Relaxed surfaces of AgIrO3 (F-43m)

Miller indices refer to the conventional cell with roughly a = 10.1 Å. A slab's termination, or an adsorbate's site, needn't be the most stable one. Unless it was free, the lattice is the bulk crystal's, which may come from another functional.

A (110) slab (12 Ag, 12 Ir and 36 O atoms, net moment 5.6 μB), relaxed in r2SCAN with the first 20 atoms held:
60
Lattice="7.1203 0 0 0 10.0696 0 0 0 23.6528" pbc="T T F"
O 1.428 0 10.76
O 5.693 0 10.76
Ag 3.56 1.474 10.809
O 2.126 7.552 10.767
O 4.995 7.552 10.767
Ir 0 1.255 11.107
Ir 3.56 6.29 11.118
Ag 0 6.508 11.416
O 1.435 2.517 11.458
O 5.686 2.517 11.458
O 2.133 5.035 11.465
O 4.988 5.035 11.465
O 0 0.489 12.893
O 3.56 3.016 12.893
Ir 1.785 3.78 12.893
Ir 5.335 3.78 12.893
O 0 4.546 12.893
O 3.56 7.054 12.893
Ag 1.476 8.596 12.893
Ag 5.644 8.596 12.893
O 1.389 2.476 7.125
O 5.732 2.476 7.125
O 2.179 5.142 7.074
O 4.941 5.142 7.074
Ag 3.56 2.389 7.288
Ag 0 4.775 7.251
Ir 3.56 6.221 7.623
Ir 0 1.32 7.668
O 1.347 0.042 7.997
O 5.774 0.042 7.997
O 2.258 7.533 8.014
O 4.862 7.533 8.014
O 3.56 5.397 9.349
Ir 1.779 8.821 9.312
Ir 5.341 8.821 9.312
O 0 2.162 9.369
Ag 1.988 3.612 9.35
Ag 5.133 3.612 9.35
O 0 8.083 9.399
O 3.56 9.595 9.421
O 1.548 2.463 14.198
O 5.572 2.463 14.198
O 2.018 5.089 14.213
O 5.103 5.089 14.213
Ag 0 6.46 14.298
Ir 0 1.51 14.764
Ir 3.56 6.05 14.785
Ag 3.56 1.816 15.216
O 1.389 0.506 15.582
O 5.731 0.506 15.582
O 2.199 7.066 15.609
O 4.921 7.066 15.609
Ir 1.783 8.82 15.849
Ir 5.337 8.82 15.849
O 3.56 9.344 15.796
O 0 8.324 15.97
O 0 2.714 16.335
O 3.56 4.867 16.394
Ag 1.796 3.765 16.498
Ag 5.324 3.765 16.498

A (110) slab (12 Ag, 12 Ir and 36 O atoms, net moment 5.8 μB), relaxed in r2SCAN with the first 32 atoms held:
60
Lattice="7.1203 0 0 0 10.0696 0 0 0 23.6528" pbc="T T F"
O 2.179 5.142 5.824
O 4.941 5.142 5.824
O 1.389 2.476 5.875
O 5.732 2.476 5.875
Ag 3.56 2.389 6.038
Ag 0 4.775 6.001
Ir 0 1.32 6.418
Ir 3.56 6.221 6.373
O 1.347 0.042 6.747
O 5.774 0.042 6.747
O 2.258 7.533 6.764
O 4.862 7.533 6.764
O 0 2.162 8.119
Ag 1.988 3.612 8.1
Ag 5.133 3.612 8.1
O 3.56 5.397 8.099
O 0 8.083 8.149
Ir 1.779 8.821 8.062
Ir 5.341 8.821 8.062
O 3.56 9.595 8.171
O 1.428 0 9.51
O 5.693 0 9.51
O 2.126 7.552 9.517
O 4.995 7.552 9.517
Ag 3.56 1.474 9.559
Ir 0 1.255 9.857
Ir 3.56 6.29 9.868
O 1.435 2.517 10.208
O 5.686 2.517 10.208
O 2.133 5.035 10.215
O 4.988 5.035 10.215
Ag 0 6.508 10.166
O 3.56 3.036 11.533
Ir 1.789 3.774 11.587
Ir 5.331 3.774 11.587
O 0 4.504 11.609
Ag 1.542 8.643 11.626
Ag 5.579 8.643 11.626
O 0 0.493 11.804
O 3.56 7.046 11.798
O 1.547 2.478 12.931
O 5.573 2.478 12.931
O 2.036 5.065 12.946
O 5.084 5.065 12.946
Ag 0 6.447 13.019
Ir 0 1.526 13.546
Ir 3.56 6.04 13.558
Ag 3.56 1.825 13.935
O 1.416 0.536 14.36
O 5.704 0.536 14.36
O 2.18 7.057 14.359
O 4.94 7.057 14.359
O 3.56 9.313 14.547
Ir 1.783 8.827 14.593
Ir 5.337 8.827 14.593
O 0 8.379 14.71
O 0 2.734 15.088
O 3.56 4.867 15.158
Ag 1.798 3.771 15.253
Ag 5.322 3.771 15.253

A (110) slab with O added as an adsorbate (12 Ag, 12 Ir and 37 O atoms, net moment 3.6 μB), relaxed in r2SCAN with the first 28 atoms held:
61
Lattice="7.1203 0 0 0 10.0696 0 0 0 23.6528" pbc="T T F"
Ag 1.796 3.765 5.905
Ag 5.324 3.765 5.905
O 3.56 4.867 6.009
O 0 2.714 6.068
O 0 8.324 6.433
Ir 1.783 8.82 6.553
Ir 5.337 8.82 6.553
O 3.56 9.344 6.606
O 1.389 0.506 6.82
O 5.731 0.506 6.82
O 2.199 7.066 6.794
O 4.921 7.066 6.794
Ag 3.56 1.816 7.187
Ir 0 1.51 7.638
Ir 3.56 6.05 7.618
Ag 0 6.46 8.105
O 1.548 2.463 8.205
O 5.572 2.463 8.205
O 2.018 5.089 8.19
O 5.103 5.089 8.19
O 0 0.489 9.51
O 3.56 3.016 9.51
Ir 1.785 3.78 9.51
Ir 5.335 3.78 9.51
O 0 4.546 9.51
O 3.56 7.054 9.51
Ag 1.476 8.596 9.51
Ag 5.644 8.596 9.51
O 2.102 5.068 10.922
O 5.019 5.068 10.922
O 1.446 2.547 11.031
O 5.674 2.547 11.031
Ag 0 6.432 11.091
Ir 0 1.254 11.334
Ir 3.56 6.3 11.27
O 2.127 7.588 11.572
O 4.993 7.588 11.572
O 1.425 10.066 11.691
O 5.696 10.066 11.691
Ag 3.56 1.48 11.77
O 0 7.996 12.934
Ag 1.968 3.701 13.023
Ag 5.152 3.701 13.023
O 3.56 5.548 12.982
O 0 2.13 13.127
Ir 1.774 8.756 13.087
Ir 5.346 8.756 13.087
O 3.56 9.511 13.061
O 2.211 7.426 14.376
O 4.91 7.426 14.376
O 1.309 10.023 14.423
O 5.811 10.023 14.423
Ir 0 1.261 14.828
O 2.18 4.882 14.947
O 4.941 4.882 14.947
Ag 0 5.149 14.888
Ir 3.56 6.221 14.946
Ag 3.56 2.641 15.212
O 1.367 2.255 15.503
O 5.753 2.255 15.503
O 3.56 6.498 16.648

A (110) slab (12 Ag, 12 Ir and 36 O atoms, net moment 2.2 μB), relaxed in r2SCAN with the first 28 atoms held:
60
Lattice="7.1203 0 0 0 10.0696 0 0 0 23.6528" pbc="T T F"
Ag 1.796 3.765 5.905
Ag 5.324 3.765 5.905
O 3.56 4.867 6.009
O 0 2.714 6.068
O 0 8.324 6.433
Ir 1.783 8.82 6.553
Ir 5.337 8.82 6.553
O 3.56 9.344 6.606
O 1.389 0.506 6.82
O 5.731 0.506 6.82
O 2.199 7.066 6.794
O 4.921 7.066 6.794
Ag 3.56 1.816 7.187
Ir 0 1.51 7.638
Ir 3.56 6.05 7.618
Ag 0 6.46 8.105
O 1.548 2.463 8.205
O 5.572 2.463 8.205
O 2.018 5.089 8.19
O 5.103 5.089 8.19
O 0 0.489 9.51
O 3.56 3.016 9.51
Ir 1.785 3.78 9.51
Ir 5.335 3.78 9.51
O 0 4.546 9.51
O 3.56 7.054 9.51
Ag 1.476 8.596 9.51
Ag 5.644 8.596 9.51
O 2.107 5.053 10.946
O 5.014 5.053 10.946
O 1.446 2.533 10.992
O 5.674 2.533 10.992
Ag 0 6.459 11.118
Ir 0 1.246 11.295
Ir 3.56 6.308 11.27
O 2.114 7.561 11.635
O 5.006 7.561 11.635
O 1.415 10.036 11.627
O 5.706 10.036 11.627
Ag 3.56 1.55 11.788
O 3.56 5.407 12.999
O 0 8.042 13.013
O 3.56 9.58 12.979
O 0 2.124 13.062
Ag 1.857 3.716 13.062
Ag 5.263 3.716 13.062
Ir 1.774 8.823 13.096
Ir 5.346 8.823 13.096
O 1.319 0.033 14.399
O 5.801 0.033 14.399
O 2.249 7.533 14.406
O 4.872 7.533 14.406
Ir 3.56 6.222 14.722
Ir 0 1.331 14.789
Ag 0 5.069 15.033
Ag 3.56 2.454 15.061
O 2.166 5.059 15.171
O 4.955 5.059 15.171
O 1.397 2.397 15.36
O 5.723 2.397 15.36

A (110) slab with O2H added as an adsorbate (12 Ag, 1 H, 12 Ir and 38 O atoms, net moment 2.3 μB), relaxed in r2SCAN with the first 28 atoms held:
63
Lattice="7.1203 0 0 0 10.0696 0 0 0 23.6528" pbc="T T F"
Ag 1.796 3.765 5.905
Ag 5.324 3.765 5.905
O 3.56 4.867 6.009
O 0 2.714 6.068
O 0 8.324 6.433
Ir 1.783 8.82 6.553
Ir 5.337 8.82 6.553
O 3.56 9.344 6.606
O 1.389 0.506 6.82
O 5.731 0.506 6.82
O 2.199 7.066 6.794
O 4.921 7.066 6.794
Ag 3.56 1.816 7.187
Ir 0 1.51 7.638
Ir 3.56 6.05 7.618
Ag 0 6.46 8.105
O 1.548 2.463 8.205
O 5.572 2.463 8.205
O 2.018 5.089 8.19
O 5.103 5.089 8.19
O 0 0.489 9.51
O 3.56 3.016 9.51
Ir 1.785 3.78 9.51
Ir 5.335 3.78 9.51
O 0 4.546 9.51
O 3.56 7.054 9.51
Ag 1.476 8.596 9.51
Ag 5.644 8.596 9.51
O 5.03 5.068 10.921
O 1.437 2.545 11.025
O 5.664 2.52 10.989
O 2.137 5.044 10.95
Ag 0.005 6.448 11.086
Ir 7.112 1.245 11.312
Ir 3.576 6.303 11.266
O 2.12 7.569 11.612
O 4.978 7.613 11.571
Ag 3.564 1.469 11.74
O 1.433 10.059 11.651
O 5.674 10.062 11.679
O 7.093 8.021 12.93
Ag 1.966 3.669 13.003
O 3.72 5.507 13.007
O 7.058 2.132 13.098
Ag 5.155 3.681 13.079
Ir 1.749 8.78 13.094
Ir 5.326 8.778 13.098
O 3.537 9.549 13.051
O 1.265 0.001 14.366
O 2.16 7.472 14.372
O 4.832 7.495 14.39
O 5.764 10.062 14.42
Ir 7.077 1.295 14.807
Ir 3.526 6.195 14.803
O 2.161 4.885 14.906
Ag 7.094 4.996 15.02
Ag 3.504 2.46 15.155
O 4.933 4.985 15.315
O 5.689 2.322 15.431
O 1.325 2.284 15.503
O 3.391 6.635 16.686
H 4.541 5.179 16.825
O 3.999 5.718 17.507

A (110) slab (12 Ag, 12 Ir and 36 O atoms, net moment 2.1 μB), relaxed in r2SCAN with the first 28 atoms held:
60
Lattice="7.1203 0 0 0 10.0696 0 0 0 23.6528" pbc="T T F"
Ag 1.796 3.765 5.905
Ag 5.324 3.765 5.905
O 3.56 4.867 6.009
O 0 2.714 6.068
O 0 8.324 6.433
Ir 1.783 8.82 6.553
Ir 5.337 8.82 6.553
O 3.56 9.344 6.606
O 1.389 0.506 6.82
O 5.731 0.506 6.82
O 2.199 7.066 6.794
O 4.921 7.066 6.794
Ag 3.56 1.816 7.187
Ir 0 1.51 7.638
Ir 3.56 6.05 7.618
Ag 0 6.46 8.105
O 1.548 2.463 8.205
O 5.572 2.463 8.205
O 2.018 5.089 8.19
O 5.103 5.089 8.19
O 0 0.489 9.51
O 3.56 3.016 9.51
Ir 1.785 3.78 9.51
Ir 5.335 3.78 9.51
O 0 4.546 9.51
O 3.56 7.054 9.51
Ag 1.476 8.596 9.51
Ag 5.644 8.596 9.51
O 2.114 5.066 10.95
O 1.449 2.549 10.999
O 5.675 2.511 10.969
O 5.006 5.033 10.962
Ag 0.004 6.471 11.117
Ir 0.003 1.243 11.293
Ir 3.567 6.317 11.278
O 5.01 7.568 11.629
O 5.71 10.028 11.647
O 1.438 10.064 11.626
Ag 3.554 1.507 11.732
O 2.127 7.579 11.65
O 0.064 2.13 13.047
Ag 5.192 3.643 13.03
Ag 1.881 3.727 13.01
O 3.694 5.432 13.029
O 7.088 8.056 13.018
O 3.535 9.592 12.999
Ir 1.748 8.845 13.105
Ir 5.316 8.81 13.117
O 1.275 0.018 14.421
O 5.748 0.088 14.387
O 2.179 7.485 14.371
O 4.798 7.574 14.446
Ir 3.468 6.204 14.746
Ir 7.05 1.361 14.769
O 2.061 4.938 14.972
Ag 3.431 2.458 15.099
O 5.65 2.612 15.093
Ag 6.956 4.966 15.12
O 4.804 5.259 15.529
O 1.287 2.28 15.555
